Relaxed structures from a DFT study of B on N's site in GaAl7N8 (Cm)

They can include metastable forms and reference structures, such as a clean host or a free molecule. Learned potentials proposed many of the starting structures, and made any amorphous part.

A periodic cell (Al56BGa8N63, atomic moments summing to 1.2 μB), relaxed in r2SCAN:
128
Lattice="-10.0192 -6.2314 0.0014 10.0192 -6.2314 -0.0014 -0.0004 -6.2314 10.7936" pbc="T T T"
N -6.883 -6.234 0.002
N 3.12 -6.225 0.004
Al 5.033 -6.231 0.001
N 3.059 -3.113 -0.001
Ga 5.013 -3.123 0.003
B 0.589 -10.982 0.886
Al -2.458 -10.923 0.897
Al 2.67 -10.883 0.945
Al -7.524 -7.779 0.9
N -4.39 -7.76 0.928
Al -2.505 -7.788 0.914
N 0.623 -7.785 0.925
Al 2.518 -7.777 0.908
N 5.617 -7.762 0.933
Al 7.504 -7.815 0.903
N -4.396 -4.707 0.928
Al -2.5 -4.677 0.907
Al 2.513 -4.673 0.905
N 5.648 -4.707 0.924
N 0.619 -4.642 0.924
N 0.607 -1.634 0.908
Al -5 -10.906 2.698
N -1.903 -10.898 2.72
Al -10.013 -7.779 2.685
N -6.911 -7.777 2.698
Al -5.01 -7.785 2.702
N -1.888 -7.796 2.702
Al 0.012 -7.785 2.707
N 3.113 -7.784 2.705
Al 5.013 -7.789 2.707
N 8.124 -7.789 2.694
Al -4.964 -4.674 2.726
N -1.896 -4.669 2.7
Al 0.007 -4.665 2.7
N 3.118 -4.674 2.699
Al -0.006 -10.868 2.843
N 3.171 -10.9 2.751
Al -2.491 -12.47 3.6
N 0.603 -12.468 3.627
Al 2.508 -12.458 3.602
Al -7.496 -9.342 3.594
N -4.421 -9.344 3.598
Al -2.521 -9.339 3.597
N 0.641 -9.31 3.617
Al 2.536 -9.338 3.616
N 5.621 -9.338 3.606
Al 7.521 -9.341 3.594
N -4.366 -6.24 3.567
Al -2.473 -6.235 3.6
N 0.595 -6.222 3.599
Al 2.499 -6.225 3.594
N 5.635 -6.231 3.561
N 0.627 -3.107 3.555
N -1.904 -12.466 5.401
Al 0.002 -12.469 5.416
N 3.057 -12.463 5.402
N -1.962 -9.352 5.396
N -6.915 -9.348 5.398
Al -5.01 -9.35 5.397
Ga -0.009 -9.338 5.427
N 3.118 -9.344 5.413
Al 5.021 -9.346 5.403
N 8.066 -9.347 5.395
Ga -5.011 -6.232 5.398
N -1.898 -6.235 5.401
Al 0.009 -6.229 5.4
N 3.051 -6.23 5.396
Ga 5.004 -6.232 5.396
Ga 0 -3.116 5.39
Al -2.503 -14.019 6.303
N 0.619 -13.991 6.318
Al 2.511 -14.025 6.304
Al -7.513 -10.901 6.307
N -4.398 -10.874 6.321
Al -2.506 -10.913 6.305
N 0.617 -10.94 6.324
Al 2.512 -10.9 6.308
N 5.63 -10.874 6.318
Al 7.523 -10.91 6.301
N -4.4 -7.824 6.316
Al -2.509 -7.792 6.297
N 0.62 -7.756 6.316
Al 2.512 -7.79 6.31
N 5.626 -7.82 6.322
N 0.613 -4.701 6.32
Al -5.009 -14.023 8.101
N -1.896 -14.021 8.095
Al 0.003 -14.012 8.085
N 3.11 -14.028 8.097
N -6.91 -10.904 8.103
Al -5.01 -10.909 8.099
N -1.894 -10.917 8.095
Al 0.005 -10.915 8.098
N 3.112 -10.901 8.1
Al 5.007 -10.904 8.093
N 8.118 -10.917 8.097
Al -5.014 -7.797 8.092
N -1.905 -7.801 8.082
Al -0.005 -7.811 8.076
N 3.116 -7.795 8.103
Al 0.001 -4.688 8.101
N -4.38 -9.351 8.949
N 0.624 -6.273 8.891
Al -2.497 -15.585 8.981
N 0.598 -15.567 8.973
Al 2.502 -15.581 8.993
Al -7.508 -12.466 9
N -4.409 -12.465 8.992
Al -2.509 -12.467 8.987
N 0.63 -12.466 8.957
Al 2.531 -12.464 8.997
N 5.583 -12.468 8.979
Al 7.48 -12.481 8.963
Al -2.486 -9.356 8.986
N 0.59 -9.36 8.989
N 5.633 -9.35 8.955
Al 2.496 -9.348 8.993
Al -0.03 -15.467 10.74
Ga -0.078 -6.306 10.707
N -1.916 -15.565 10.786
N 3.087 -15.555 10.785
Al -4.983 -12.471 10.792
N -1.958 -12.465 10.79
N 7.981 -12.514 10.755
Ga -0.002 -12.441 10.789
N -1.909 -9.365 10.79
Al -0.001 -9.365 10.788
Ga -4.985 -9.339 10.784

A periodic cell (Al56BGa8N63, charge +2), relaxed in r2SCAN:
128
Lattice="-10.0192 -6.2314 0.0014 10.0192 -6.2314 -0.0014 -0.0004 -6.2314 10.7936" pbc="T T T"
Ga -0.048 -12.395 0.031
N -1.939 -9.349 0.007
N -1.935 -6.251 0.014
Al -5.034 -6.202 0.018
N 3.101 -6.22 0.011
N -1.896 -3.124 0.003
N 3.027 -3.081 0.009
Ga 4.977 -3.102 0.002
N -6.968 -6.137 0.06
Al -2.542 -10.92 0.894
Al -2.546 -7.789 0.908
Al 2.65 -7.797 0.897
Al 7.519 -7.8 0.905
Al -7.533 -7.742 0.921
N -4.425 -7.74 0.925
N 5.627 -7.748 0.927
N -4.373 -4.701 0.934
Al -2.487 -4.669 0.917
N 0.613 -4.655 0.938
Al 2.515 -4.657 0.912
N 5.597 -4.693 0.924
N 0.592 -1.564 0.92
Al 2.613 -10.744 1.008
N 0.655 -8.036 1.061
B 1.092 -9.289 1.859
Al -0.084 -11.035 2.659
N -1.926 -10.902 2.692
N -6.911 -7.787 2.707
Al -5.017 -7.785 2.712
N -1.948 -7.78 2.708
N 3.157 -7.77 2.713
Al 5.057 -7.776 2.712
N 8.121 -7.786 2.701
Al -4.935 -4.685 2.727
N -1.899 -4.667 2.713
N 3.102 -4.675 2.705
Al 4.998 -4.67 2.705
Al -0.003 -4.643 2.72
Al -0.003 -1.568 2.696
N 3.211 -10.943 2.772
Al -0.125 -7.653 2.78
N 0.652 -9.332 3.332
Al -2.506 -12.474 3.609
N 0.616 -12.463 3.582
Al 2.535 -12.476 3.61
Al 2.669 -9.359 3.601
Al -7.495 -9.343 3.604
N -4.427 -9.348 3.601
Al -2.544 -9.348 3.595
N 5.617 -9.336 3.614
Al 7.519 -9.336 3.606
N -4.375 -6.245 3.584
Al -2.509 -6.21 3.625
N 0.599 -6.201 3.615
Al 2.514 -6.223 3.604
N 5.636 -6.216 3.57
N 0.626 -3.102 3.568
Ga -0.007 -15.572 5.405
Ga -5.011 -12.453 5.409
N -1.894 -12.462 5.395
Al 0.006 -12.47 5.398
N 3.054 -12.463 5.41
Ga 5.007 -12.463 5.413
N -6.914 -9.344 5.402
Al -5.012 -9.345 5.405
N -1.934 -9.347 5.375
N 3.109 -9.332 5.412
Al 5.032 -9.337 5.417
N 8.061 -9.342 5.404
N -1.895 -6.224 5.408
Al 0.003 -6.204 5.42
N 3.056 -6.224 5.4
Ga -0.015 -9.338 5.452
Al -2.499 -14.012 6.312
N 0.62 -13.984 6.326
Al 2.516 -14.024 6.308
Al -7.504 -10.895 6.31
N -4.382 -10.865 6.321
Al -2.496 -10.915 6.304
N 0.625 -10.93 6.293
Al 2.525 -10.898 6.306
N 5.623 -10.867 6.328
Al 7.516 -10.9 6.312
N -4.385 -7.824 6.317
Al -2.5 -7.778 6.302
N 0.622 -7.751 6.306
Al 2.522 -7.773 6.321
N 5.626 -7.809 6.335
N 0.621 -4.693 6.33
Al -5.018 -14.005 8.113
N -1.897 -14.021 8.11
Al -0.002 -14.023 8.097
N 3.12 -14.015 8.093
N -6.898 -10.899 8.097
Al -4.999 -10.899 8.098
N -1.882 -10.92 8.096
Al 0.012 -10.911 8.095
N 3.102 -10.889 8.103
Al 5.003 -10.9 8.102
N 8.117 -10.902 8.106
Al -4.997 -7.79 8.093
N -1.886 -7.785 8.087
Al 0.006 -7.782 8.113
N 3.101 -7.765 8.123
Al -0.006 -4.684 8.093
N -4.351 -9.345 8.935
Al -2.524 -15.578 8.98
N 0.613 -15.591 9.002
Al 2.534 -15.574 8.97
N -4.421 -12.452 9.018
Al -2.517 -12.467 8.992
N 0.639 -12.483 8.975
Al 2.543 -12.46 8.994
N 5.594 -12.46 8.989
Al 7.496 -12.468 8.975
Al -7.513 -12.427 9.026
N 0.586 -9.353 8.991
Al -2.466 -9.348 8.983
Al 2.49 -9.331 8.996
N 5.612 -9.339 8.962
N 0.612 -6.219 8.977
Al -0.089 -15.67 10.703
N 3.15 -15.545 10.729
Al 5.025 -12.455 10.789
N 8.011 -12.474 10.78
Ga -0.018 -12.407 10.765
Ga -4.933 -9.343 10.768
Al 0.006 -9.332 10.79

A periodic cell (Al56BGa8N63, charge +4), relaxed in r2SCAN:
128
Lattice="-10.0192 -6.2314 0.0014 10.0192 -6.2314 -0.0014 -0.0004 -6.2314 10.7936" pbc="T T T"
N -1.95 -9.332 0.008
N 7.988 -6.163 0.029
N -1.928 -3.09 0.003
Ga -0.288 -11.831 0.356
N 0.749 -1.418 0.715
Al 3.126 -10.913 0.9
Al -2.639 -10.844 0.945
N -4.448 -7.787 0.93
Al -2.529 -7.779 0.935
N 0.577 -7.805 0.925
Al 2.48 -7.786 0.907
Al 7.498 -7.767 0.905
N 5.616 -7.739 0.92
N -4.631 -4.72 0.896
Al 2.486 -4.715 0.905
N 5.548 -4.701 0.935
Al -2.538 -4.641 0.905
N 0.583 -4.598 0.91
Al -7.341 -7.938 1.017
Al 0.021 -13.993 2.695
N -1.929 -10.883 2.702
N 3.124 -10.922 2.718
N -1.921 -7.785 2.704
Al -0.026 -7.768 2.712
N 3.092 -7.793 2.686
Al 4.991 -7.782 2.698
N 8.161 -7.775 2.662
N -1.939 -4.661 2.678
Al -0.022 -4.661 2.692
N 3.083 -4.68 2.697
Al 4.974 -4.679 2.722
Al 5.046 -10.908 2.788
N -6.882 -7.792 2.756
Al -4.982 -7.795 2.75
Al -0.081 -10.877 2.885
N 5.628 -6.235 3.543
N 0.627 -3.091 3.517
Al -2.511 -12.472 3.595
Al 2.513 -12.461 3.616
N 0.609 -12.45 3.568
Al -7.497 -9.37 3.623
N -4.42 -9.358 3.604
Al -2.534 -9.32 3.623
N 0.623 -9.328 3.55
Al 2.521 -9.341 3.589
N 5.618 -9.331 3.586
Al 7.521 -9.33 3.588
N -4.372 -6.238 3.577
Al -2.482 -6.221 3.617
N 0.572 -6.215 3.595
Al 2.481 -6.236 3.588
N -1.892 -12.464 5.378
Al 0.005 -12.473 5.408
N 3.056 -12.464 5.397
Ga 5.011 -12.463 5.418
N 3.111 -9.361 5.377
N 8.08 -9.354 5.383
N -6.911 -9.343 5.4
Al -5.004 -9.342 5.402
N -1.944 -9.332 5.401
Ga -0.003 -9.325 5.429
Al 5.023 -9.35 5.391
N -1.891 -6.227 5.406
Al 0.004 -6.226 5.404
N 3.054 -6.236 5.385
Ga 5.009 -6.237 5.38
Ga 0.002 -3.121 5.388
Al -2.493 -14.023 6.279
N 0.618 -13.998 6.308
Al 2.513 -14.023 6.301
Al -7.494 -10.895 6.267
N -4.381 -10.876 6.291
Al -2.494 -10.906 6.281
N 0.612 -10.937 6.303
Al 2.508 -10.906 6.295
N 5.638 -10.869 6.321
Al 7.531 -10.91 6.301
N -4.388 -7.82 6.322
Al -2.498 -7.772 6.309
Al 2.52 -7.809 6.264
N 5.64 -7.825 6.29
N 0.628 -7.733 6.355
N 0.634 -4.719 6.351
Al -4.967 -10.872 8.05
Al 5.041 -7.836 8.044
N -1.905 -14.03 8.088
Al -0.009 -14.013 8.069
N 3.101 -14.021 8.098
Al 5.001 -14.005 8.081
Al -9.996 -10.899 8.111
N -6.87 -10.857 8.062
N -1.908 -10.903 8.086
Al -0.006 -10.92 8.076
N 3.101 -10.918 8.089
Al 4.997 -10.92 8.084
N 8.164 -10.929 8.116
N -1.878 -7.759 8.116
Al -0.006 -7.825 8.114
N 3.144 -7.834 8.057
Al -7.306 -12.45 8.798
N -4.451 -12.474 8.947
Al -2.508 -12.464 8.946
N 5.634 -9.364 8.945
N -4.372 -9.334 8.933
Al -2.504 -15.591 8.969
N 0.594 -15.591 9.005
Al 2.5 -15.563 8.972
N 0.591 -12.473 8.96
Al 2.498 -12.468 8.989
N 5.592 -12.463 9.001
Al 7.483 -12.456 8.991
N 0.593 -9.363 8.98
Al 2.498 -9.379 8.965
Al -2.482 -9.333 8.972
N 0.774 -6.318 9.182
B -8.656 -12.975 10.485
Ga 5.026 -15.48 10.723
Al -0.087 -15.417 10.717
N -7.181 -12.554 10.742
Al -4.804 -12.531 10.735
Al -0.025 -9.342 10.739
N 3.035 -15.579 10.773
N 3.072 -12.482 10.79
Al 4.975 -12.456 10.787
N -2.054 -12.443 10.787
Ga -0.05 -12.418 10.78
N 3.048 -9.393 10.775
Ga 4.994 -9.385 10.756

A periodic cell (Al56BGa8N63, charge -1, atomic moments summing to 0.6 μB), relaxed in r2SCAN:
128
Lattice="-10.0192 -6.2314 0.0014 10.0192 -6.2314 -0.0014 -0.0004 -6.2314 10.7936" pbc="T T T"
Ga -4.986 -9.355 0.008
N 3.088 -9.354 0.01
N 3.131 -6.235 0.008
Al 5.048 -6.232 0.006
Ga -4.995 -3.118 0.005
N 3.075 -3.126 -0.001
Al -2.402 -10.902 0.892
B 0.591 -10.912 0.874
Al -7.506 -7.785 0.898
N -4.391 -7.754 0.939
Al -2.512 -7.768 0.915
N 0.617 -7.765 0.92
Al 2.51 -7.798 0.905
N 5.631 -7.766 0.934
Al 7.522 -7.802 0.902
N -4.373 -4.708 0.933
Al -2.486 -4.666 0.908
Al 2.524 -4.681 0.906
N 5.67 -4.709 0.925
N 0.63 -4.636 0.924
N 0.628 -1.643 0.911
Al 2.595 -10.953 0.96
Al -4.98 -10.904 2.695
N -1.909 -10.891 2.737
Al -9.995 -7.767 2.682
N -6.904 -7.778 2.705
Al -5.005 -7.778 2.708
N -1.88 -7.79 2.704
Al 0.023 -7.785 2.701
N 3.121 -7.785 2.705
Al 5.021 -7.792 2.705
N 8.139 -7.784 2.696
Al -4.954 -4.674 2.724
N -1.882 -4.664 2.704
Al 0.021 -4.659 2.7
N 3.132 -4.675 2.701
N 3.198 -10.908 2.765
Al 0.009 -10.845 2.775
Al -2.481 -12.462 3.599
N 0.602 -12.456 3.628
Al 2.505 -12.451 3.6
Al -7.487 -9.343 3.596
N -4.419 -9.338 3.604
Al -2.517 -9.336 3.598
N 0.648 -9.303 3.623
Al 2.543 -9.349 3.606
N 5.636 -9.337 3.608
Al 7.535 -9.334 3.594
N -4.35 -6.239 3.575
Al -2.46 -6.231 3.603
N 0.603 -6.216 3.603
Al 2.506 -6.227 3.592
N 5.64 -6.234 3.563
N 0.637 -3.102 3.562
Ga 0.009 -15.571 5.395
Ga -5.009 -12.46 5.397
N -1.9 -12.459 5.404
Al 0.007 -12.46 5.409
N 3.06 -12.466 5.409
Ga 5.011 -12.461 5.398
N -6.909 -9.346 5.404
Al -5.005 -9.346 5.403
N -1.96 -9.344 5.4
Ga -0.004 -9.335 5.423
N 3.124 -9.345 5.413
Al 5.028 -9.345 5.401
N 8.073 -9.341 5.399
N -1.889 -6.23 5.407
Al 0.019 -6.225 5.405
N 3.056 -6.227 5.397
Al -2.498 -14.01 6.302
N 0.621 -13.982 6.323
Al 2.513 -14.025 6.313
Al -7.51 -10.899 6.314
N -4.394 -10.871 6.325
Al -2.5 -10.906 6.306
N 0.622 -10.935 6.326
Al 2.516 -10.901 6.31
N 5.636 -10.872 6.319
Al 7.531 -10.905 6.306
N -4.396 -7.821 6.324
Al -2.503 -7.786 6.303
N 0.624 -7.754 6.319
Al 2.515 -7.79 6.308
N 5.63 -7.817 6.32
N 0.617 -4.695 6.326
Al 0.008 -17.14 8.12
Al -5.006 -14.017 8.099
N -1.894 -14.01 8.088
Al 0.006 -14.01 8.095
N 3.112 -14.034 8.107
N -6.906 -10.9 8.107
Al -5.006 -10.903 8.106
N -1.887 -10.907 8.094
Al 0.013 -10.909 8.099
N 3.116 -10.906 8.102
Al 5.012 -10.905 8.094
N 8.121 -10.908 8.1
Al -5.01 -7.798 8.104
N -1.897 -7.794 8.086
Al 0.005 -7.805 8.083
N 3.121 -7.796 8.096
N 5.623 -9.346 8.945
N 0.641 -6.269 8.887
Al -2.506 -15.568 8.975
N 0.587 -15.555 8.984
Al 2.488 -15.587 9.02
Al -7.493 -12.468 9.007
N -4.395 -12.461 8.988
Al -2.499 -12.459 8.987
N 0.636 -12.458 8.956
Al 2.535 -12.468 9.004
N 5.594 -12.466 8.981
Al 7.498 -12.473 8.977
N -4.371 -9.35 8.958
N 0.603 -9.357 8.988
Al -2.478 -9.349 8.993
Al 2.51 -9.348 8.996
Ga -0.007 -6.263 10.736
N -1.981 -15.517 10.765
Al -0.085 -15.498 10.79
N -6.84 -12.498 10.783
Al -4.97 -12.47 10.793
N -1.953 -12.45 10.789
N 8.012 -12.508 10.759
Ga 0.004 -12.436 10.792
N -1.894 -9.357 10.792
Al 0.013 -9.358 10.789

A periodic cell (Al56BGa8N63, charge +1, atomic moments summing to 1.8 μB), relaxed in r2SCAN:
128
Lattice="-10.0192 -6.2314 0.0014 10.0192 -6.2314 -0.0014 -0.0004 -6.2314 10.7936" pbc="T T T"
N 3.113 -6.229 0.003
Al 5.019 -6.224 0.002
N -1.905 -3.115 0.004
Al 0.004 -3.138 -0.001
N 3.059 -3.119 -0.001
Ga 5.011 -3.122 0
Al -2.485 -10.899 0.91
B 0.631 -10.912 0.904
Al 2.781 -10.915 0.907
Al -7.497 -7.795 0.909
N -4.392 -7.763 0.931
Al -2.512 -7.78 0.921
N 0.62 -7.793 0.921
Al 2.519 -7.777 0.908
Al 7.51 -7.801 0.919
N 5.626 -7.749 0.93
N -4.408 -4.704 0.924
Al -2.501 -4.668 0.911
Al 2.513 -4.677 0.909
N 5.641 -4.705 0.926
N 0.619 -4.64 0.927
N 0.623 -1.617 0.925
Al -5.007 -10.905 2.704
N -1.927 -10.9 2.728
N 3.154 -10.91 2.73
N -6.912 -7.782 2.704
Al -5.012 -7.785 2.707
N -1.894 -7.796 2.704
Al 0.002 -7.787 2.704
N 3.106 -7.788 2.702
Al 5.006 -7.789 2.706
N 8.125 -7.788 2.703
Al -4.96 -4.676 2.73
N -1.901 -4.668 2.704
Al 0.003 -4.671 2.703
N 3.114 -4.677 2.701
Al 0.002 -1.563 2.707
Al -0.069 -10.906 2.898
Al -2.513 -12.478 3.611
N 0.598 -12.478 3.631
Al 2.507 -12.467 3.603
Al -7.497 -9.35 3.6
N -4.427 -9.342 3.601
Al -2.536 -9.329 3.607
N 0.633 -9.335 3.586
Al 2.534 -9.344 3.605
N 5.613 -9.34 3.603
Al 7.514 -9.343 3.6
N -4.371 -6.239 3.569
Al -2.478 -6.233 3.606
N 0.589 -6.231 3.597
Al 2.495 -6.227 3.594
N 5.623 -6.234 3.563
N 0.624 -3.115 3.56
N -1.905 -12.463 5.404
Al -0.002 -12.472 5.428
N 3.055 -12.463 5.399
Ga 5.009 -12.462 5.401
N -6.914 -9.347 5.401
Al -5.011 -9.346 5.402
N -1.959 -9.344 5.399
Ga -0.01 -9.336 5.428
N 3.11 -9.346 5.401
Al 5.017 -9.345 5.403
N 8.067 -9.346 5.398
N -1.897 -6.231 5.404
Al 0.008 -6.228 5.399
N 3.049 -6.229 5.395
Ga 5 -6.228 5.4
Ga 0 -3.117 5.396
Al -2.508 -14.019 6.303
N 0.62 -13.99 6.317
Al 2.514 -14.025 6.303
Al -7.513 -10.9 6.303
N -4.398 -10.871 6.322
Al -2.507 -10.906 6.306
N 0.615 -10.936 6.322
Al 2.512 -10.901 6.304
N 5.625 -10.871 6.322
Al 7.518 -10.907 6.3
N -4.397 -7.821 6.321
Al -2.507 -7.781 6.304
N 0.621 -7.753 6.319
Al 2.515 -7.79 6.303
N 5.621 -7.819 6.319
N 0.613 -4.704 6.321
N -1.895 -14.017 8.095
Al 0.001 -13.999 8.075
N 3.113 -14.023 8.098
N -6.905 -10.9 8.1
Al -5.003 -10.903 8.098
N -1.893 -10.907 8.096
Al 0.004 -10.905 8.099
N 3.107 -10.901 8.097
Al 5.004 -10.902 8.096
N 8.122 -10.907 8.099
Al -5.008 -7.788 8.096
N -1.894 -7.782 8.096
Al 0.002 -7.802 8.081
N 3.113 -7.794 8.096
Al 5.011 -7.792 8.094
Al -0.002 -4.672 8.091
N -4.373 -9.344 8.949
N 0.636 -6.241 8.931
Al -2.508 -15.577 8.974
N 0.599 -15.559 8.963
Al 2.508 -15.576 8.982
Al -7.482 -12.465 8.986
N -4.406 -12.465 8.986
Al -2.506 -12.461 8.983
N 0.627 -12.46 8.957
Al 2.528 -12.461 8.995
N 5.597 -12.461 8.992
Al 7.491 -12.461 8.971
Al -2.479 -9.346 8.988
N 0.593 -9.347 8.995
Al 2.502 -9.347 8.991
N 5.627 -9.347 8.955
Al -0.062 -15.412 10.694
Ga -0.055 -6.369 10.71
N -1.924 -15.559 10.785
N 3.087 -15.56 10.781
N -6.867 -12.491 10.781
Al -4.96 -12.483 10.782
N -1.963 -12.46 10.792
N 8.042 -12.476 10.782
Ga -0.007 -12.429 10.788
Ga -4.967 -9.323 10.778

A periodic cell (Al56BGa8N63, charge +3, atomic moments summing to 0.6 μB), relaxed in r2SCAN:
128
Lattice="-10.0192 -6.2314 0.0014 10.0192 -6.2314 -0.0014 -0.0004 -6.2314 10.7936" pbc="T T T"
N -1.937 -9.347 0.001
N -6.954 -6.179 0.033
Al -5.015 -6.221 0.004
N -1.943 -6.249 0.011
N 3.097 -6.218 0.003
N -1.9 -3.118 0.005
N 3.029 -3.095 0.005
Al -2.544 -10.906 0.901
Al -7.514 -7.766 0.92
Al -2.549 -7.786 0.912
Al 2.654 -7.778 0.9
Al 7.511 -7.8 0.914
N -4.422 -7.747 0.924
N 5.622 -7.743 0.921
N -4.396 -4.703 0.927
Al -2.502 -4.665 0.917
N 0.613 -4.655 0.937
Al 2.517 -4.661 0.915
N 5.603 -4.694 0.923
N 0.604 -1.572 0.926
Al 2.689 -10.822 0.953
N 0.669 -8.045 1.061
B 0.988 -9.318 1.822
Al -5.022 -10.9 2.707
N -1.926 -10.903 2.696
N 3.171 -10.926 2.742
N -6.915 -7.785 2.704
Al -5.021 -7.786 2.71
N -1.939 -7.779 2.708
N 3.148 -7.77 2.708
Al 5.05 -7.772 2.711
N 8.117 -7.786 2.702
Al -4.949 -4.682 2.724
N -1.904 -4.667 2.709
N 3.103 -4.67 2.702
Al -0.007 -4.642 2.719
Al -0.009 -1.575 2.706
Al -0.1 -11.018 2.756
Al -0.117 -7.643 2.786
N 0.676 -9.338 3.304
Al -2.518 -12.478 3.614
N 0.612 -12.472 3.587
Al 2.529 -12.477 3.608
Al -7.496 -9.343 3.606
N -4.428 -9.345 3.599
Al -2.552 -9.341 3.597
Al 2.672 -9.344 3.607
N 5.605 -9.338 3.608
Al 7.51 -9.339 3.606
N -4.388 -6.24 3.576
Al -2.519 -6.208 3.623
N 0.602 -6.197 3.616
Al 2.518 -6.214 3.603
N 5.63 -6.216 3.567
N 0.625 -3.105 3.565
Ga -0.005 -15.573 5.401
Ga -5.011 -12.451 5.408
N -1.893 -12.46 5.395
Al 0.004 -12.476 5.406
N 3.054 -12.461 5.402
Ga 5.007 -12.462 5.411
N -6.912 -9.343 5.401
Al -5.013 -9.344 5.403
N -1.934 -9.345 5.373
N 3.108 -9.337 5.409
Al 5.035 -9.338 5.417
N 8.064 -9.342 5.401
N -1.896 -6.225 5.403
Al 0.002 -6.201 5.418
N 3.056 -6.223 5.397
Ga -0.029 -9.339 5.497
Al -2.503 -14.014 6.308
N 0.622 -13.986 6.322
Al 2.518 -14.024 6.303
Al -7.502 -10.893 6.305
N -4.384 -10.863 6.32
Al -2.503 -10.916 6.304
N 0.628 -10.933 6.295
Al 2.531 -10.903 6.306
N 5.623 -10.869 6.326
Al 7.513 -10.9 6.306
N -4.387 -7.822 6.317
Al -2.506 -7.773 6.303
Al 2.532 -7.773 6.312
N 5.625 -7.809 6.33
N 0.628 -7.749 6.302
N 0.623 -4.694 6.327
Al -5.016 -14.011 8.105
N -1.895 -14.019 8.106
Al -0.004 -14.019 8.082
N 3.12 -14.018 8.094
N -6.898 -10.897 8.097
Al -4.997 -10.898 8.095
N -1.881 -10.916 8.094
Al 0.011 -10.907 8.095
N 3.103 -10.893 8.101
Al 5.003 -10.898 8.098
N 8.12 -10.902 8.102
Al -4.998 -7.788 8.092
N -1.884 -7.78 8.091
Al 0.006 -7.789 8.099
N 3.102 -7.775 8.112
Al -0.008 -4.676 8.081
N -4.359 -9.343 8.941
Al -2.531 -15.577 8.968
N 0.613 -15.589 8.989
Al 2.532 -15.573 8.967
N -4.421 -12.455 9.008
Al -2.522 -12.465 8.982
N 0.636 -12.482 8.97
Al 2.542 -12.462 8.986
N 5.597 -12.458 8.992
Al 7.491 -12.459 8.968
Al -7.49 -12.439 9.001
Al -2.47 -9.346 8.983
N 0.59 -9.348 8.992
Al 2.498 -9.337 8.992
N 5.612 -9.34 8.961
N 0.626 -6.215 8.965
Al -0.105 -15.585 10.664
Ga -0.036 -12.372 10.743
Ga -0.06 -6.297 10.747
N 3.114 -15.553 10.753
N 8.042 -12.458 10.79
Al 5.019 -12.448 10.786
Ga -4.942 -9.336 10.767
Al 0.002 -9.346 10.789
Ga 4.979 -9.338 10.791

A periodic cell (Al28BGa4N31, charge +4), relaxed in r2SCAN:
64
Lattice="-5.0094 -6.2314 -5.3961 5.0094 -6.2314 5.3961 -5.0098 -6.2314 5.3975" pbc="T T T"
Al -5.02 -7.807 -2.729
Al -7.505 -9.348 -1.86
N -4.387 -9.337 -1.884
Al -2.51 -9.346 -1.882
N -4.397 -6.251 -1.846
Al -2.49 -6.255 -1.845
Al -2.341 -3.104 -1.827
Ga -4.969 -9.337 -0.061
N -1.937 -9.353 -0.049
N -6.952 -9.335 -0.048
N -1.933 -6.255 -0.03
Al -5.001 -6.241 -0.039
N -1.902 -3.117 -0.029
Al -7.209 -10.893 0.882
N -4.422 -10.932 0.896
Al -2.533 -10.902 0.864
N -4.403 -7.755 0.878
Al -2.525 -7.787 0.871
Al -2.491 -4.675 0.872
N 0.627 -4.664 0.896
N 0.625 -1.592 0.891
N 0.658 -8.042 1.026
B 0.795 -9.313 1.771
Al -5.013 -14.018 2.635
N -6.898 -14.02 2.65
N -1.898 -14.024 2.659
N -6.88 -10.917 2.69
Al -4.964 -10.915 2.687
N -1.932 -10.911 2.659
Al -4.98 -7.796 2.652
N -1.945 -7.769 2.676
N -1.897 -4.668 2.66
Al -0.007 -4.64 2.671
Al -0.114 -11.017 2.78
Al -0.127 -7.605 2.763
N 0.676 -9.322 3.244
N -4.402 -15.589 3.523
N -4.384 -12.496 3.538
N -4.39 -6.205 3.517
Al 2.506 -6.206 3.53
Al -2.504 -12.497 3.564
N -4.425 -9.348 3.571
Al -2.537 -9.338 3.556
Al -2.513 -6.189 3.565
N 0.607 -6.178 3.586
Al -5.129 -15.519 5.179
Ga -5.1 -6.452 5.23
Ga -5.042 -12.376 5.312
N -1.937 -9.345 5.331
N -1.903 -12.46 5.35
Al -5.003 -9.372 5.366
N -1.915 -6.224 5.361
Al 0.016 -6.218 5.369
N 3.053 -6.219 5.361
Ga -0.032 -9.347 5.45
N 0.625 -10.937 6.236
N 0.621 -7.756 6.245
Al -2.354 -14 6.267
Al -2.489 -10.912 6.259
Al -2.488 -7.784 6.264
Al 2.508 -7.805 6.277
N -1.892 -10.9 8.043
Al -0.01 -10.905 8.023
N -1.865 -14 8.069
